Relaxed crystal structures

InBr (P-3m1), relaxed in r2SCAN+rVV10:
{"group": "P-3m1", "cell": {"a": 4.038, "c": 9.305}, "sites": [["In", "2d", "1/3", "2/3", 0.1426], ["Br", "2d", "2/3", "1/3", 0.3315]]}

RhTeBr (P3m1), relaxed in r2SCAN+rVV10:
{"group": "P3m1", "cell": {"a": 3.737, "c": 6.238}, "sites": [["Rh", "1a", 0, 0, 0], ["Te", "1c", "2/3", "1/3", 0.7762], ["Br", "1b", "1/3", "2/3", 0.2503]]}

RhTeBr (P2/m), relaxed in r2SCAN+rVV10:
{"group": "P2/m", "cell": {"a": 6.667, "b": 3.926, "c": 5.48, "beta": 93.6}, "sites": [["Rh", "1a", 0, 0, 0], ["Rh", "1e", 0.5, 0.5, 0], ["Te", "2m", 0.3533, 0, 0.265], ["Br", "2n", 0.8378, 0.5, 0.229]]}

CoTeBr (P3m1), relaxed in r2SCAN+rVV10:
{"group": "P3m1", "cell": {"a": 3.595, "c": 6.287}, "sites": [["Co", "1a", 0, 0, 0], ["Te", "1c", "2/3", "1/3", 0.7785], ["Br", "1b", "1/3", "2/3", 0.225]]}

CoTeBr (P3m1), relaxed in PBE:
{"group": "P3m1", "cell": {"a": 3.637, "c": 7.275}, "sites": [["Co", "1a", 0, 0, 0], ["Te", "1c", "2/3", "1/3", 0.8116], ["Br", "1b", "1/3", "2/3", 0.1953]]}

PdTeBr (P21/m), relaxed in r2SCAN+rVV10:
{"group": "P2_1/m", "cell": {"a": 5.466, "b": 3.861, "c": 6.945, "beta": 92.16}, "sites": [["Pd", "2e", 0.0119, 0.25, 0.2444], ["Te", "2e", 0.7391, 0.25, 0.9239], ["Br", "2e", 0.2564, 0.25, 0.5857]]}

PdTeBr (C2/m), relaxed in r2SCAN+rVV10:
{"group": "C2/m", "cell": {"a": 10.735, "b": 7.457, "c": 4.388, "beta": 85.91}, "sites": [["Pd", "4g", 0, 0.2611, 0], ["Te", "4i", 0.0988, 0, 0.2649], ["Br", "4i", 0.635, 0, 0.2329]]}

IrTeBr (P-3m1), relaxed in r2SCAN:
{"group": "P-3m1", "cell": {"a": 3.813, "c": 12.816}, "sites": [["Ir", "2c", 0, 0, 0.2436], ["Te", "2d", "2/3", "1/3", 0.1389], ["Br", "2d", "1/3", "2/3", 0.3632]]}
